Relaxed structures from a DFT study of the hcp Ru(0001) / 7.3 N atoms per nm² / CsCl-type NiAl(110) junction

They can include metastable forms and reference structures, such as a clean host or a free molecule. Learned potentials proposed many of the starting structures, and made any amorphous part.

One of the parted halves (Al28NNi28), relaxed in r2SCAN with the first 28 atoms held:
57
Lattice="7.0849 0 0 2.4468 11.5407 0 0 0 33" pbc="T T F"
Al 3.481 0.479 23.42
Ni 1.126 1.303 23.42
Al 5.855 2.127 23.42
Ni 3.499 2.952 23.42
Al 1.144 3.776 23.42
Ni 5.873 4.6 23.42
Al 3.518 5.425 23.42
Ni 8.247 6.249 23.42
Al 5.891 7.073 23.42
Ni 3.536 7.898 23.42
Al 8.265 8.722 23.42
Ni 5.91 9.546 23.42
Al 3.554 10.371 23.42
Ni 8.283 11.195 23.42
Al 7.024 0.479 25.438
Ni 4.668 1.303 25.438
Al 2.312 2.127 25.438
Ni 7.042 2.952 25.438
Al 4.686 3.776 25.438
Ni 2.331 4.6 25.438
Al 7.06 5.425 25.438
Ni 4.704 6.249 25.438
Al 2.349 7.073 25.438
Ni 7.078 7.898 25.438
Al 4.723 8.722 25.438
Ni 2.367 9.546 25.438
Al 7.097 10.371 25.438
Ni 4.741 11.195 25.438
N 2.349 7.074 19.009
Al 3.497 0.506 19.318
Al 5.838 2.1 19.318
Al 1.086 3.679 19.311
Al 3.462 5.488 19.306
Al 5.891 7.074 19.331
Al 8.32 8.661 19.306
Al 3.612 10.469 19.311
Ni 7.977 6.021 19.42
Ni 3.806 8.126 19.42
Ni 1.125 1.303 19.511
Ni 3.512 3.018 19.494
Ni 5.81 4.606 19.497
Ni 5.972 9.541 19.497
Ni 8.271 11.13 19.494
Al 2.349 7.074 21.318
Al 7.021 0.47 21.4
Ni 4.668 1.303 21.424
Al 2.314 2.136 21.4
Ni 7.027 2.94 21.438
Al 4.673 3.775 21.424
Ni 2.33 4.615 21.415
Al 7.023 5.404 21.447
Ni 4.674 6.25 21.433
Ni 7.108 7.897 21.433
Al 4.76 8.743 21.447
Ni 2.368 9.532 21.415
Al 7.109 10.371 21.424
Ni 4.756 11.207 21.437

One of the parted halves (Al6N4Ni6Ru65), relaxed in r2SCAN with the first 26 atoms held:
81
Lattice="7.0849 0 0 2.4468 11.5407 0 0 0 33" pbc="T T F"
Ru 3.029 0.592 6.5
Ru 0.493 1.479 6.5
Ru 5.041 2.367 6.5
Ru 2.504 3.255 6.5
Ru 7.052 4.143 6.5
Ru 4.515 5.03 6.5
Ru 1.979 5.918 6.5
Ru 6.527 6.806 6.5
Ru 3.99 7.694 6.5
Ru 8.538 8.581 6.5
Ru 6.001 9.469 6.5
Ru 3.465 10.357 6.5
Ru 8.013 11.245 6.5
Ru 0.003 0 8.635
Ru 4.551 0.888 8.635
Ru 2.014 1.776 8.635
Ru 6.562 2.663 8.635
Ru 4.026 3.551 8.635
Ru 1.489 4.439 8.635
Ru 6.037 5.327 8.635
Ru 3.5 6.214 8.635
Ru 8.048 7.102 8.635
Ru 5.512 7.99 8.635
Ru 2.975 8.878 8.635
Ru 7.523 9.765 8.635
Ru 4.986 10.653 8.635
Ru 3.029 0.583 10.777
Ru 0.487 1.472 10.765
Ru 5.038 2.359 10.767
Ru 2.502 3.254 10.751
Ru 7.041 4.147 10.76
Ru 4.519 5.037 10.763
Ru 1.97 5.928 10.751
Ru 6.526 6.82 10.779
Ru 3.996 7.702 10.774
Ru 8.524 8.591 10.787
Ru 6.01 9.467 10.774
Ru 3.465 10.366 10.77
Ru 8.006 11.239 10.761
Ru 4.546 0.89 12.919
Ru 2.015 1.769 12.878
Ru 6.549 2.673 12.888
Ru 4.034 3.546 12.892
Ru 1.481 4.447 12.863
Ru 6.041 5.346 12.915
Ru 3.493 6.22 12.88
Ru 2.966 8.885 12.867
Ru 4.98 10.654 12.944
Ru 8.045 7.121 12.953
Ru 5.503 7.992 12.979
Ru 7.52 9.772 12.993
Ru 9.509 11.528 12.954
Ru 2.492 3.276 14.936
Ru 3.017 0.631 14.982
Ru 0.482 1.518 14.963
Ru 5.05 2.388 14.992
Ru 7.057 4.131 14.971
Ru 4.495 5.017 14.957
Ru 1.977 5.853 14.963
Ru 3.967 7.622 15.038
Ru 3.477 10.419 15.035
Ru 6.519 6.799 15.101
Ru 8.498 8.575 15.134
Ru 5.956 9.471 15.088
Ru 7.987 11.301 15.118
N 3.037 8.935 16.146
Ni 2.031 1.89 16.976
Ni 6.545 2.748 17.02
Ni 1.522 4.28 17.001
Ni 3.443 5.793 17.045
Ni 4.416 1.066 17.084
Ni 4.907 11.064 17.113
Al 0.247 0.379 17.233
Al 3.929 3.413 17.217
Al 5.982 5.043 17.168
Al 8.378 6.892 17.188
Al 7.462 9.626 17.224
Al 5.046 7.728 17.297
N 5.659 9.447 17.383
N 6.581 6.734 17.496
N 8.116 11.286 17.459

One of the parted halves (Al28N2Ni28), relaxed in r2SCAN with the first 28 atoms held:
58
Lattice="7.0849 0 0 2.4468 11.5407 0 0 0 33" pbc="T T F"
Al 3.481 0.479 23.42
Ni 1.126 1.303 23.42
Al 5.855 2.127 23.42
Ni 3.499 2.952 23.42
Al 1.144 3.776 23.42
Ni 5.873 4.6 23.42
Al 3.518 5.425 23.42
Ni 8.247 6.249 23.42
Al 5.891 7.073 23.42
Ni 3.536 7.898 23.42
Al 8.265 8.722 23.42
Ni 5.91 9.546 23.42
Al 3.554 10.371 23.42
Ni 8.283 11.195 23.42
Al 7.024 0.479 25.438
Ni 4.668 1.303 25.438
Al 2.312 2.127 25.438
Ni 7.042 2.952 25.438
Al 4.686 3.776 25.438
Ni 2.331 4.6 25.438
Al 7.06 5.425 25.438
Ni 4.704 6.249 25.438
Al 2.349 7.073 25.438
Ni 7.078 7.898 25.438
Al 4.723 8.722 25.438
Ni 2.367 9.546 25.438
Al 7.097 10.371 25.438
Ni 4.741 11.195 25.438
N 4.695 3.762 18.964
N 4.714 8.736 18.963
Al 3.481 0.479 19.335
Al 5.808 2.195 19.296
Al 1.095 3.765 19.326
Al 3.508 5.264 19.299
Al 5.901 7.234 19.299
Al 8.314 8.733 19.326
Al 3.601 10.303 19.296
Ni 3.208 2.766 19.431
Ni 6.096 4.885 19.414
Ni 3.313 7.614 19.415
Ni 6.201 9.732 19.431
Ni 1.067 1.266 19.489
Ni 8.247 6.249 19.499
Ni 8.342 11.232 19.489
Al 4.682 3.779 21.329
Al 4.727 8.719 21.33
Al 7.023 0.479 21.441
Ni 4.686 1.327 21.422
Al 2.274 2.1 21.449
Ni 7.01 2.944 21.43
Ni 2.339 4.592 21.431
Ni 4.705 6.249 21.379
Ni 7.07 7.906 21.431
Ni 2.399 9.554 21.43
Al 7.135 10.398 21.449
Ni 4.723 11.171 21.422
Al 7.076 5.439 21.457
Al 2.333 7.059 21.457
